Relaxed surfaces of SrBiSn2 (R-3m)

Miller indices refer to the conventional cell with roughly a = 7.1 Å, c = 25.4 Å. A slab's termination, or an adsorbate's site, needn't be the most stable one. Unless it was free, the lattice is the bulk crystal's, which may come from another functional.

A (0001) slab (6 Bi, 12 Sn and 6 Sr atoms), relaxed in r2SCAN with the first 8 atoms held:
24
Lattice="7.1141 0 0 -3.5571 6.161 0 0 0 29.5125" pbc="T T F"
Sr 0 0 13.339
Bi 3.557 0 13.339
Bi -1.779 3.081 13.339
Bi 1.779 3.081 13.339
Sn 2.036 1.175 16.173
Sn 5.078 1.175 16.173
Sn 3.557 3.81 16.173
Sr 0 4.107 16.316
Sn -1.507 3.237 7.775
Sn 1.507 3.237 7.775
Sn 0 5.847 7.775
Sr 0 0 8.012
Sr 3.557 2.054 10.432
Sn 0 2.34 10.505
Sn -1.53 4.991 10.505
Sn 1.53 4.991 10.505
Sr 0 0 18.731
Sn 3.557 0.309 18.986
Sn 2.046 2.926 18.986
Sn 5.068 2.926 18.986
Sr 0 4.107 21.43
Bi 1.678 0.969 21.738
Bi 5.436 0.969 21.738
Bi 3.557 4.223 21.738

A (0001) slab (6 Bi, 12 Sn and 6 Sr atoms), relaxed in r2SCAN:
24
Lattice="7.1141 0 0 -3.5571 6.161 0 0 0 29.8257" pbc="T T F"
Sr 0 0 7.872
Sn 3.557 0.322 7.891
Sn 2.058 2.919 7.891
Sn 5.057 2.919 7.891
Bi 1.79 1.034 10.622
Bi 5.324 1.034 10.622
Bi 3.557 4.094 10.622
Sr 0 4.107 10.776
Sr 3.557 2.054 13.525
Sn 0 1.771 13.567
Sn -2.023 5.276 13.567
Sn 2.023 5.276 13.567
Sn 1.534 0.885 16.259
Sn 5.581 0.885 16.259
Sr 0 4.107 16.301
Sn 3.557 4.39 16.259
Sr 3.557 2.054 19.05
Bi 0 2.067 19.204
Bi -1.767 5.127 19.204
Bi 1.767 5.127 19.204
Sn -1.499 3.242 21.935
Sn 1.499 3.242 21.935
Sn 0 5.839 21.935
Sr 0 0 21.953

A (10-14) slab (9 Bi, 18 Sn and 9 Sr atoms), relaxed in r2SCAN:
36
Lattice="7.1141 0 0 0 11.8015 0 0 0 28.6703" pbc="T T F"
Bi 1.639 9.581 7.925
Sn 1.617 6.389 8.189
Sn 5.758 6.241 8.285
Sr 3.469 3.447 9.47
Sn 7.035 3.663 9.512
Bi 3.327 11.514 9.651
Sn 0.034 8.191 10.098
Sr 6.98 11.711 10.148
Sr 3.674 8.183 10.55
Sn 1.471 5.588 11.305
Sn 5.579 5.375 11.546
Bi 1.752 2.161 12.226
Bi 5.319 2.204 12.178
Sn 2.167 10.689 12.59
Sn 5.162 10.565 12.842
Sr 0.109 7.849 13.658
Sn 3.608 7.943 14.051
Bi 0.021 4.289 14.335
Sr 3.529 4.289 14.335
Sn 3.608 0.634 14.62
Sr 0.109 0.729 15.012
Sn 5.162 9.814 15.829
Sn 2.167 9.69 16.081
Bi 1.752 6.416 16.444
Bi 5.319 6.373 16.492
Sn 5.579 3.202 17.125
Sn 1.471 2.989 17.365
Sr 3.674 0.394 18.121
Sr 6.98 8.668 18.522
Sn 0.034 0.386 18.573
Bi 3.327 8.865 19.019
Sn 7.035 4.914 19.158
Sr 3.469 5.13 19.201
Sn 5.758 2.336 20.386
Sn 1.617 2.188 20.481
Bi 1.639 10.797 20.745

A (10-11) slab (12 Bi, 24 Sn and 12 Sr atoms), relaxed in r2SCAN:
48
Lattice="7.1141 0 0 0 17.4369 0 0 0 27.3753" pbc="T T F"
Bi 3.557 17.395 7.878
Sr 0 17.327 8.189
Sr 3.557 3.246 9.218
Sn 3.557 12.038 9.23
Sr 0 11.921 9.297
Sn 0 3.199 9.397
Sn 1.518 6.2 9.387
Sn 5.596 6.2 9.387
Sn 2.098 14.932 9.477
Sn 5.016 14.932 9.477
Bi 1.945 9.163 10.36
Bi 5.17 9.163 10.36
Bi 1.791 0.71 10.95
Bi 5.323 0.71 10.95
Sn 1.539 4.034 11.87
Sn 5.576 4.034 11.87
Sn 2.079 12.55 11.888
Sn 5.035 12.55 11.888
Sn 0 6.822 11.958
Sn 3.557 15.508 12.123
Sr 3.557 6.812 12.436
Sr 0 15.433 12.388
Sr 0 9.958 13.483
Bi 0 1.452 13.709
Bi 3.557 10.169 13.667
Sr 3.557 1.663 13.892
Sr 0 4.809 14.94
Sr 3.557 13.625 14.987
Sn 0 13.55 15.252
Sn 3.557 4.799 15.417
Sn 2.019 7.587 15.505
Sn 5.096 7.587 15.505
Sn 1.478 16.508 15.487
Sn 5.636 16.508 15.487
Bi 1.766 10.911 16.426
Bi 5.348 10.911 16.426
Bi 1.612 2.458 17.015
Bi 5.502 2.458 17.015
Sn 1.459 14.126 17.898
Sn 5.655 14.126 17.898
Sn 2.039 5.421 17.989
Sn 5.075 5.421 17.989
Sn 3.557 8.422 17.979
Sn 0 17.02 18.146
Sr 3.557 17.137 18.078
Sr 0 8.375 18.158
Sr 3.557 11.731 19.186
Bi 0 11.663 19.497

A (10-17) slab (12 Bi, 24 Sn and 12 Sr atoms), relaxed in r2SCAN with the first 18 atoms held:
48
Lattice="7.1141 0 0 -3.5571 16.687 0 0 0 28.0941" pbc="T T F"
Sn 0 7.915 12.166
Sr 3.557 8.099 12.44
Sr 3.557 3.281 12.526
Bi -1.779 14.033 12.483
Bi 1.779 14.033 12.483
Sn 0 3.464 12.799
Sr 0 0 14.047
Bi 3.557 0 14.047
Sn -2.036 10.953 13.957
Sn 2.036 10.953 13.957
Sn 1.521 5.734 14.137
Sn 5.593 5.734 14.137
Sn 3.557 13.223 15.295
Bi 1.779 2.654 15.611
Bi 5.336 2.654 15.611
Sr 0 13.406 15.568
Sr 0 8.588 15.654
Sn 3.557 8.772 15.928
Sn 2.061 0.146 7.731
Sn 5.053 0.146 7.731
Bi 0 5.92 7.974
Sr 3.557 5.748 8.262
Sn 3.557 2.401 8.934
Sr 0 2.673 9.334
Bi 1.863 8.665 9.335
Bi 5.251 8.665 9.335
Sr 3.557 14.551 9.537
Sn 0 14.765 9.504
Bi 3.557 11.14 10.712
Sn 1.494 5.636 10.856
Sn 5.62 5.636 10.856
Sn 2.027 0.358 10.983
Sn 5.087 0.358 10.983
Sr 0 11.271 11.079
Sr 3.557 5.431 16.976
Sn -1.543 16.381 17.074
Sn 1.543 16.381 17.074
Bi 0 5.633 17.373
Sn -2.044 10.885 17.397
Sn 2.044 10.885 17.397
Sn 3.557 2.018 18.542
Sr 0 2.165 18.569
Sr 3.557 14.067 18.61
Bi -1.507 8.08 18.891
Bi 1.507 8.08 18.891
Sn 0 14.299 18.985
Sn -1.493 16.549 20.275
Sn 1.493 16.549 20.275
